Relaxed structures: Fm-3m Rh(100) on Pnma CaZrO3(100)

6 cells of Rh(100) on 1 of CaZrO3(100), with [011] along [001]; the film is strained by +3.8% and −0.6% in the plane and −1.4% along its normal. The learned potential PET-MAD placed the film on the substrate, for up to three pairs of terminations. DFT then relaxed up to 6 Å on each side of the interface, with the rest of the substrate held and the rest of the film rigid, and the same atoms of each slab alone.

The interface (14 Ca, 42 O, 42 Rh and 14 Zr atoms), relaxed in r2SCAN+rVV10:
112
Lattice="5.572 0 0 0 7.9986 0 0 0 44.8" pbc="T T F"
O 3.696 0.136 6.532
O 3.696 3.867 6.527
O 0.54 2.001 7.022
Ca 2.909 6.001 7.206
Zr 5.404 0.099 7.444
Zr 5.404 3.903 7.441
Ca 2.717 2.005 7.483
O 5.246 6 7.486
O 1.7 4.42 8.509
O 1.697 7.573 8.513
O 4.57 0.414 9.209
O 4.569 3.583 9.204
Ca 0.105 6 9.931
O 2.192 2 9.972
Zr 2.747 0.003 10.226
Zr 2.748 3.997 10.227
O 3.389 5.998 10.421
Ca 5.497 2.001 10.617
O 1.116 4.466 11.416
O 1.117 7.531 11.418
O 3.882 0.454 11.982
O 3.882 3.545 11.982
Ca 2.711 5.999 12.831
O 0.597 2 12.894
Zr 0 0 13.133
Zr 0 3.999 13.133
Ca 2.861 2 13.435
O 4.975 5.999 13.372
O 1.69 4.454 14.284
O 1.69 7.544 14.284
O 4.475 0.454 14.865
O 4.475 3.545 14.865
Ca 0.075 5.999 15.714
O 2.189 2 15.777
Zr 2.786 0 16.016
Zr 2.786 3.999 16.016
Ca 5.497 2 16.318
O 3.383 5.999 16.255
O 1.096 4.454 17.167
O 1.096 7.544 17.167
O 3.882 0.454 17.748
O 3.882 3.545 17.748
Ca 2.711 5.999 18.597
O 0.597 2 18.66
Zr 0 0 18.899
Zr 0 3.999 18.899
O 4.975 5.999 19.137
Ca 2.861 2 19.201
O 1.69 4.454 20.049
O 1.69 7.544 20.049
O 4.468 0.457 20.626
O 4.444 3.52 20.584
Ca 0.083 6.016 21.485
O 2.203 1.993 21.608
Zr 2.788 4.014 21.771
Zr 2.788 7.99 21.782
O 3.402 5.998 21.98
Ca 5.48 2.029 22.061
O 1.086 4.474 22.898
O 1.118 7.513 22.98
O 3.983 3.57 23.437
O 3.913 0.364 23.527
O 0.526 1.98 24.296
Ca 2.769 6.027 24.289
Zr 0.03 0.025 24.734
Ca 2.781 2.04 24.693
Zr 0.051 3.991 24.702
O 4.979 6.001 24.984
O 1.964 4.17 25.347
O 1.871 7.653 25.652
Rh 4.661 6.252 27.128
Rh 1.849 0.965 27.27
Rh 4.627 0.952 27.28
Rh 1.863 3.621 27.265
Rh 4.628 3.572 27.304
Rh 1.872 6.284 27.287
Rh 0.46 2.272 29.064
Rh 3.206 2.269 29.09
Rh 0.449 4.954 29.068
Rh 3.252 4.962 29.07
Rh 0.428 7.599 29.092
Rh 3.282 7.593 29.071
Rh 1.838 0.939 30.94
Rh 4.625 0.94 30.944
Rh 1.838 3.615 30.936
Rh 1.847 6.278 30.941
Rh 4.631 6.266 30.937
Rh 4.63 3.61 30.955
Rh 0.449 2.275 32.819
Rh 3.234 2.275 32.819
Rh 0.449 4.941 32.819
Rh 3.234 4.941 32.819
Rh 0.449 7.607 32.819
Rh 3.234 7.607 32.819
Rh 1.842 0.942 34.687
Rh 4.628 0.942 34.687
Rh 1.842 3.608 34.687
Rh 4.628 3.608 34.687
Rh 1.842 6.274 34.687
Rh 4.628 6.274 34.687
Rh 0.45 2.273 36.554
Rh 3.236 2.273 36.554
Rh 0.45 4.939 36.554
Rh 3.236 4.939 36.554
Rh 0.45 7.606 36.554
Rh 3.236 7.606 36.554
Rh 1.846 0.939 38.321
Rh 4.632 0.939 38.321
Rh 1.846 3.605 38.321
Rh 4.632 3.605 38.321
Rh 1.846 6.272 38.321
Rh 4.632 6.272 38.321

The slab of Pnma CaZrO3(100) alone (14 Ca, 42 O and 14 Zr atoms), relaxed in r2SCAN+rVV10:
70
Lattice="5.572 0 0 0 7.9986 0 0 0 32" pbc="T T F"
O 3.696 0.136 6.516
O 3.696 3.867 6.51
O 0.54 2.001 7.006
Ca 2.909 6.001 7.189
Zr 5.404 0.099 7.428
Zr 5.404 3.903 7.425
Ca 2.717 2.005 7.466
O 5.246 6 7.469
O 1.7 4.42 8.492
O 1.697 7.573 8.496
O 4.57 0.414 9.192
O 4.569 3.583 9.188
Ca 0.105 6 9.915
O 2.192 2 9.956
Zr 2.747 0.003 10.209
Zr 2.748 3.997 10.21
O 3.389 5.998 10.405
Ca 5.497 2.001 10.6
O 1.116 4.466 11.4
O 1.117 7.531 11.402
O 3.882 0.454 11.966
O 3.882 3.545 11.966
Ca 2.711 5.999 12.815
O 0.597 2 12.878
Zr 0 0 13.117
Zr 0 3.999 13.117
Ca 2.861 2 13.418
O 4.975 5.999 13.355
O 1.69 4.454 14.267
O 1.69 7.544 14.267
O 4.475 0.454 14.848
O 4.475 3.545 14.848
Ca 0.075 5.999 15.697
O 2.189 2 15.761
Zr 2.786 0 15.999
Zr 2.786 3.999 15.999
O 3.383 5.999 16.238
Ca 5.497 2 16.301
O 1.096 4.454 17.15
O 1.096 7.544 17.15
O 3.882 0.454 17.731
O 3.882 3.545 17.731
O 0.597 2 18.643
Ca 2.711 5.999 18.58
Zr 0 0 18.882
Zr 0 3.999 18.882
O 4.975 5.999 19.121
Ca 2.861 2 19.184
O 1.69 4.454 20.033
O 1.69 7.544 20.033
O 4.457 0.469 20.604
O 4.456 3.53 20.603
Ca 0.076 5.999 21.393
O 2.175 1.999 21.606
Zr 2.822 4.002 21.788
Zr 2.822 7.996 21.788
O 3.382 5.999 22.03
Ca 5.456 2 22.098
O 1.01 4.429 22.819
O 1.011 7.567 22.82
O 3.873 0.423 23.506
O 3.873 3.575 23.506
O 0.32 1.999 24.542
Ca 2.84 6 24.518
Zr 0.164 4.101 24.575
Zr 0.164 7.897 24.576
Ca 2.656 1.999 24.825
O 5.02 5.999 25.003
O 1.865 4.136 25.492
O 1.865 7.862 25.494

The strained slab of Fm-3m Rh(100) alone (42 Rh atoms), relaxed in r2SCAN+rVV10:
42
Lattice="5.572 0 0 0 7.9986 0 0 0 25.6" pbc="T T F"
Rh 1.81 0.966 7.268
Rh 4.596 0.966 7.267
Rh 1.811 3.631 7.267
Rh 4.596 3.632 7.267
Rh 1.81 6.298 7.267
Rh 4.596 6.298 7.267
Rh 0.416 2.299 9.053
Rh 3.204 2.299 9.053
Rh 0.417 4.965 9.053
Rh 3.203 4.965 9.053
Rh 0.417 7.631 9.053
Rh 3.203 7.631 9.053
Rh 1.81 0.966 10.919
Rh 4.596 0.966 10.919
Rh 1.81 3.632 10.919
Rh 4.596 3.632 10.919
Rh 1.81 6.298 10.919
Rh 4.596 6.298 10.919
Rh 0.417 2.299 12.8
Rh 3.203 2.299 12.8
Rh 0.417 4.966 12.8
Rh 3.203 4.966 12.8
Rh 0.417 7.632 12.8
Rh 3.203 7.632 12.8
Rh 1.81 0.966 14.667
Rh 4.596 0.966 14.667
Rh 1.81 3.632 14.667
Rh 4.596 3.632 14.667
Rh 1.81 6.299 14.667
Rh 4.596 6.299 14.667
Rh 0.418 2.298 16.535
Rh 3.204 2.298 16.535
Rh 0.418 4.964 16.535
Rh 3.204 4.964 16.535
Rh 0.418 7.63 16.535
Rh 3.204 7.63 16.535
Rh 1.814 0.964 18.302
Rh 4.6 0.964 18.302
Rh 1.814 3.63 18.302
Rh 4.6 3.63 18.302
Rh 1.814 6.296 18.302
Rh 4.6 6.296 18.302
